Relaxed structures from a DFT study of the aqueous equilibrium [TiCl(H2O)5]³⁺ + Cl⁻ ⇌ [TiCl2(H2O)4]²⁺ + H2O

They can include metastable forms and fragments. Learned potentials proposed many of the starting structures.

A dissolved species (2 Cl, 8 H, 4 O and 1 Ti atoms, charge +2, singlet), relaxed in B3LYP-D4 in a continuum of water:
15
pbc="F F F"
Ti 0.68 -0.223 -0.038
Cl 1.702 -1.534 -1.493
Cl 2.396 0.228 1.292
O -0.429 0.993 1.209
O 0.912 1.382 -1.247
O -1.166 -0.387 -0.984
O 0.018 -1.809 1.027
H -1.376 1.181 1.08
H -0.121 1.477 1.995
H 1.021 1.354 -2.215
H 0.53 2.247 -1.007
H -1.903 -0.885 -0.587
H -1.541 0.351 -1.497
H -0.557 -1.681 1.806
H -0.165 -2.694 0.66

A dissolved species (2 Cl, 10 H, 5 O and 1 Ti atoms, charge +2, singlet), relaxed in B3LYP-D4 in a continuum of water:
18
pbc="F F F"
Ti 0.603 0.303 0.006
Cl 0.936 2.454 0.496
Cl 2.855 -0.123 -0.35
O 0.799 0.334 -2.054
O -0.975 0.388 1.563
O -0.213 -1.556 -0.345
O -1.25 1.019 -0.979
O 1.232 -0.576 1.77
H 0.565 -0.779 2.451
H -0.556 -2.111 0.379
H -0.009 0.429 -2.591
H -1.726 -0.207 1.384
H 1.977 -1.197 1.839
H -0.741 -1.739 -1.143
H -1.609 1.871 -0.676
H -1.371 1.262 1.728
H -1.989 0.387 -0.922
H 1.473 -0.157 -2.555

A dissolved species (2 Cl, 8 H, 4 O and 1 Ti atoms, charge +2, singlet), relaxed in B3LYP-D4 in a continuum of water:
15
pbc="F F F"
Ti 0.063 -0.531 -0.482
Cl 0.377 -2.7 -0.14
Cl 0.094 -0.529 -2.692
O -1.957 -0.644 -0.403
O 2.012 0.006 -0.419
O 0.084 -0.353 1.578
O -0.296 1.511 -0.341
H 0.341 -1.034 2.224
H -1.133 1.864 0.011
H 0.414 2.14 -0.118
H 2.511 0.443 -1.133
H -2.563 -0.186 -1.015
H -2.408 -0.72 0.46
H 2.439 0.229 0.43
H 0.024 0.503 2.041

A dissolved species with 12 outer waters (2 Cl, 32 H, 16 O and 1 Ti atoms, charge +2, singlet), relaxed in B3LYP-D4 in a continuum of water:
51
pbc="F F F"
Ti 0.381 -0.14 -1.981
Cl 0.574 -2.291 -2.62
Cl 0.324 0.836 -4.025
O -1.607 -0.232 -1.87
O 2.294 0.089 -1.736
O 0.286 -0.887 0.015
O 0.18 1.658 -1.047
H 1.132 -1.229 0.476
H -0.76 2.014 -0.987
H 0.665 1.848 -0.188
H 2.728 0.988 -1.479
H -2.1 0.598 -1.581
H -2.15 -1.075 -1.653
H 2.947 -0.665 -1.446
H -0.129 -0.262 0.633
O -1.168 -3.259 0.627
H -0.682 -2.43 0.426
H -1.702 -3.042 1.408
O 3.839 -1.741 -0.928
H 4.74 -1.413 -0.779
H 3.436 -1.854 -0.028
O 2.379 0.349 2.972
H 1.775 0.287 3.729
H 3.236 0.593 3.358
O 3.343 2.293 -0.996
H 4.28 2.186 -0.766
H 2.865 2.402 -0.139
O 2.324 -1.82 1.279
H 2.423 -1.166 2.009
H 1.982 -2.67 1.658
O -2.384 2.117 -1.079
H -2.843 2.191 -0.201
H -2.803 2.757 -1.708
O -2.705 -0.541 1.642
H -2.455 -0.84 0.752
H -1.905 -0.67 2.175
O 1.182 -4.188 1.935
H 0.977 -4.381 2.863
H 0.313 -4.007 1.513
O -3.533 2.063 1.354
H -3.087 2.632 2
H -3.226 1.146 1.557
O 1.595 2.228 1.104
H 1.329 3.024 1.589
H 1.84 1.557 1.789
O -2.894 -2.389 -1.373
H -3.773 -2.228 -0.997
H -2.378 -2.835 -0.659
O -3.455 3.821 -2.907
H -3.206 4.749 -2.767
H -4.426 3.831 -2.922

A dissolved species with 12 outer waters (2 Cl, 32 H, 16 O and 1 Ti atoms, charge +2, singlet), relaxed in B3LYP-D4 in a continuum of water:
51
pbc="F F F"
Ti -1.149 -0.507 -1.597
Cl -1.285 -2.75 -1.907
Cl -2.463 0.052 -3.359
O -2.656 -0.56 -0.26
O 0.476 -0.193 -2.632
O 0.093 -0.934 0.015
O -0.969 1.42 -0.977
H -0.167 -1.741 0.583
H -1.471 1.662 -0.148
H -0.028 1.797 -0.858
H 0.495 -0.044 -3.644
H -2.642 0.162 0.435
H -2.871 -1.436 0.235
H 1.411 -0.019 -2.265
H 0.246 -0.194 0.679
O 2.842 0.289 -1.716
H 3.534 0.36 -2.391
H 3.059 -0.502 -1.162
O -2.197 1.477 1.344
H -2.759 2.155 1.799
H -1.359 1.376 1.84
O 1.604 -4.452 0.485
H 2.146 -4.981 1.09
H 2.158 -3.675 0.256
O 1.986 4.868 -1.187
H 1.283 5.268 -1.724
H 2.092 5.472 -0.435
O 0.52 1.004 1.773
H 1.163 0.783 2.464
H 0.972 1.628 1.159
O -3.817 3.307 2.509
H -3.945 3.171 3.462
H -3.495 4.219 2.434
O 0.552 0.147 -5.173
H 1.47 0.243 -5.476
H 0.111 0.967 -5.449
O 0.264 -1.839 3.928
H 1.219 -1.686 4.006
H -0.126 -0.951 3.952
O -0.432 -2.962 1.53
H 0.259 -3.611 1.242
H -0.154 -2.622 2.417
O -3.086 -2.743 1.009
H -3.57 -2.578 1.833
H -2.16 -2.962 1.282
O 2.763 -1.898 -0.081
H 3.165 -1.673 0.772
H 1.838 -1.574 -0.016
O 1.404 2.306 -0.46
H 2.057 1.718 -0.898
H 1.622 3.237 -0.718

A dissolved species with 12 outer waters (2 Cl, 34 H, 17 O and 1 Ti atoms, charge +2, singlet), relaxed in B3LYP-D4 in a continuum of water:
54
pbc="F F F"
Ti 1.102 -1.424 -0.835
Cl 2.03 -3.459 -0.377
Cl 2.049 -1.491 -3.023
O -0.534 -2.253 0.323
O 2.71 -0.192 -0.733
O 1.611 -1.033 1.296
O 0.09 0.37 -0.605
H 1.187 -1.601 1.982
H -0.855 0.262 -0.297
H 0.495 0.971 0.108
H 2.82 0.585 -1.382
H -1.213 -1.568 0.53
H -0.291 -2.63 1.206
H 3.158 0.073 0.112
H 1.431 -0.1 1.557
O -0.479 -1.764 -2.068
H -0.577 -1.263 -2.937
H -1.412 -1.972 -1.751
O 2.926 1.961 -2.153
H 2.961 2.557 -1.372
H 2.023 2.072 -2.528
O -1.565 2.213 2.271
H -1.773 2.138 3.216
H -1.971 3.049 1.991
O 1.002 1.653 1.429
H 1.622 2.377 1.186
H 0.183 2.033 1.818
O -4.475 -0.179 -0.677
H -5.32 -0.359 -0.235
H -4.668 0.517 -1.325
O 3.063 3.138 0.395
H 3.659 2.443 0.756
H 3.435 3.986 0.68
O 0.135 -2.67 2.867
H 0.299 -3.488 3.359
H -0.714 -2.278 3.203
O -2.192 -1.379 3.36
H -2.314 -0.989 2.469
H -2.968 -1.945 3.496
O -2.157 -0.041 0.771
H -2.048 0.782 1.304
H -3.033 0.008 0.323
O 0.243 1.867 -2.974
H 0.079 1.422 -2.114
H -0.268 2.69 -2.943
O 4.23 0.787 1.264
H 5.162 0.555 1.124
H 4.044 0.555 2.189
O -2.99 -2.361 -1.584
H -3.552 -1.613 -1.28
H -3.085 -3.042 -0.9
O -0.897 -0.324 -4.238
H -0.545 0.544 -3.925
H -1.853 -0.191 -4.332

A dissolved species with 12 outer waters (2 Cl, 34 H, 17 O and 1 Ti atoms, charge +2, singlet), relaxed in B3LYP-D4 in a continuum of water:
54
pbc="F F F"
Ti -0.182 -2.09 -0.16
Cl -0.367 -4.232 0.604
Cl 1.397 -2.709 -1.804
O -2.366 -2.068 0.272
O 1.656 -1.535 0.622
O -0.384 -1.58 1.981
O -0.425 -0.145 -0.419
H -1.143 -1.983 2.466
H -1.165 0.273 -1.004
H -0.292 0.451 0.393
H 2.202 -0.862 0.076
H -2.728 -1.166 0.237
H -2.632 -2.425 1.158
H 1.611 -1.205 1.535
H -0.415 -0.603 2.135
O -1.259 -2.206 -1.926
H -0.964 -1.583 -2.687
H -2.213 -2.072 -1.797
O 2.923 0.277 -0.672
H 3.905 0.145 -0.64
H 2.647 0.357 -1.615
O -0.125 1.108 1.81
H -0.754 1.862 1.91
H 0.794 1.477 1.798
O -4.594 -0.281 -1.452
H -4.482 -1.24 -1.354
H -5.039 -0.003 -0.636
O -2.193 0.966 -1.865
H -2.264 1.902 -1.539
H -3.074 0.543 -1.713
O -2.337 3.478 -0.857
H -1.631 4.058 -1.181
H -2.191 3.415 0.114
O 2.466 1.875 1.484
H 2.582 2.823 1.316
H 2.59 1.432 0.607
O -1.968 3.147 1.898
H -2.8 2.877 2.32
H -1.696 3.947 2.377
O -2.657 -2.817 2.84
H -2.648 -3.744 3.129
H -3.313 -2.37 3.398
O -0.65 -0.445 -3.7
H 0.278 -0.139 -3.571
H -1.201 0.236 -3.255
O 5.562 -0.003 -0.139
H 5.87 -0.922 -0.147
H 5.409 0.211 0.815
O 4.877 0.795 2.413
H 3.998 1.187 2.198
H 4.686 0.073 3.031
O 2.001 0.422 -3.291
H 2.155 1.286 -3.707
H 2.544 -0.197 -3.807
